Relaxed surfaces of AlZn (R-3m)

Miller indices refer to the conventional cell with roughly a = 2.7 Å, c = 14.1 Å. A slab's termination, or an adsorbate's site, needn't be the most stable one. Unless it was free, the lattice is the bulk crystal's, which may come from another functional.

A (0001) slab with Cl added as an adsorbate (8 Al, 1 Cl and 8 Zn atoms), relaxed in r2SCAN with the first 8 atoms held:
17
Lattice="5.642 0 0 -2.821 4.8861 0 0 0 20.5835" pbc="T T F"
Zn 0 0 5.674
Zn 2.821 0 5.674
Zn -1.411 2.443 5.674
Zn 1.411 2.443 5.674
Al 1.411 0.814 7.934
Al 4.232 0.814 7.934
Al 0 3.257 7.934
Al 2.821 3.257 7.934
Zn 0 1.626 10.165
Zn 2.821 1.629 10.157
Zn -1.413 4.073 10.165
Zn 1.413 4.073 10.165
Al 2.821 0.007 12.418
Al 1.416 2.44 12.418
Al 4.226 2.44 12.418
Al 0 0 13.182
Cl 0 0 15.314

A (0001) slab with Cl added as an adsorbate (8 Al, 1 Cl and 8 Zn atoms), relaxed in r2SCAN with the first 8 atoms held:
17
Lattice="5.642 0 0 -2.821 4.8861 0 0 0 20.5835" pbc="T T F"
Zn 0 0 5.674
Zn 2.821 0 5.674
Zn -1.411 2.443 5.674
Zn 1.411 2.443 5.674
Al 1.411 0.814 7.934
Al 4.232 0.814 7.934
Al 0 3.257 7.934
Al 2.821 3.257 7.934
Zn -0.007 1.624 10.102
Zn 2.831 1.618 10.164
Zn 1.406 4.086 10.164
Zn -1.451 4.048 10.254
Al 1.272 2.363 12.297
Al 2.826 0.003 12.381
Al 5.587 0.011 12.551
Al 4.214 2.39 12.551
Cl 3.244 3.502 14.491

A (0001) slab (8 Al and 8 Zn atoms), relaxed in r2SCAN with the first 8 atoms held:
16
Lattice="5.642 0 0 -2.821 4.8861 0 0 0 20.5835" pbc="T T F"
Zn 0 0 5.674
Zn 2.821 0 5.674
Zn -1.411 2.443 5.674
Zn 1.411 2.443 5.674
Al 1.411 0.814 7.934
Al 4.232 0.814 7.934
Al 0 3.257 7.934
Al 2.821 3.257 7.934
Zn 0 1.628 10.161
Zn 2.821 1.629 10.159
Zn -1.411 4.072 10.161
Zn 1.411 4.072 10.161
Al 0 0 12.433
Al 2.821 0 12.427
Al -1.411 2.443 12.427
Al 1.411 2.443 12.427

A (0001) slab with OH added as an adsorbate (8 Al, 1 H, 1 O and 8 Zn atoms), relaxed in r2SCAN with the first 8 atoms held:
18
Lattice="5.642 0 0 -2.821 4.8861 0 0 0 20.5835" pbc="T T F"
Zn 0 0 5.674
Zn 2.821 0 5.674
Zn -1.411 2.443 5.674
Zn 1.411 2.443 5.674
Al 1.411 0.814 7.934
Al 4.232 0.814 7.934
Al 0 3.257 7.934
Al 2.821 3.257 7.934
Zn 2.821 1.628 10.058
Zn 0 1.65 10.158
Zn -1.395 4.062 10.157
Zn 1.394 4.062 10.158
Al 2.82 0.094 12.329
Al 1.491 2.396 12.33
Al 4.149 2.396 12.33
Al 2.821 4.886 12.316
O 0.002 3.259 13.367
H 0.001 3.263 14.335

A (0001) slab with OH added as an adsorbate (8 Al, 1 H, 1 O and 8 Zn atoms), relaxed in r2SCAN with the first 8 atoms held:
18
Lattice="5.642 0 0 -2.821 4.8861 0 0 0 20.5835" pbc="T T F"
Zn 0 0 5.674
Zn 2.821 0 5.674
Zn -1.411 2.443 5.674
Zn 1.411 2.443 5.674
Al 1.411 0.814 7.934
Al 4.232 0.814 7.934
Al 0 3.257 7.934
Al 2.821 3.257 7.934
Zn -0.04 1.606 10.063
Zn 2.839 1.653 10.162
Zn -1.426 4.063 10.244
Zn 1.441 4.076 10.162
Al 1.181 2.31 12.216
Al 2.847 0.015 12.345
Al 4.185 2.376 12.492
Al 2.739 4.88 12.492
O 3.295 3.531 13.72
H 2.626 3.145 14.309

A (0001) slab with OH added as an adsorbate (8 Al, 1 H, 1 O and 8 Zn atoms), relaxed in r2SCAN with the first 8 atoms held:
18
Lattice="5.642 0 0 -2.821 4.8861 0 0 0 20.5835" pbc="T T F"
Zn 0 0 5.674
Zn 2.821 0 5.674
Zn -1.411 2.443 5.674
Zn 1.411 2.443 5.674
Al 1.411 0.814 7.934
Al 4.232 0.814 7.934
Al 0 3.257 7.934
Al 2.821 3.257 7.934
Zn 0.001 1.626 10.16
Zn 2.824 1.633 10.161
Zn -1.415 4.078 10.159
Zn 1.411 4.072 10.155
Al 2.819 0.018 12.411
Al -1.417 2.455 12.409
Al 1.415 2.454 12.407
Al 5.623 0.027 13.266
O 5.511 0.058 14.976
H -2.219 4.763 15.563
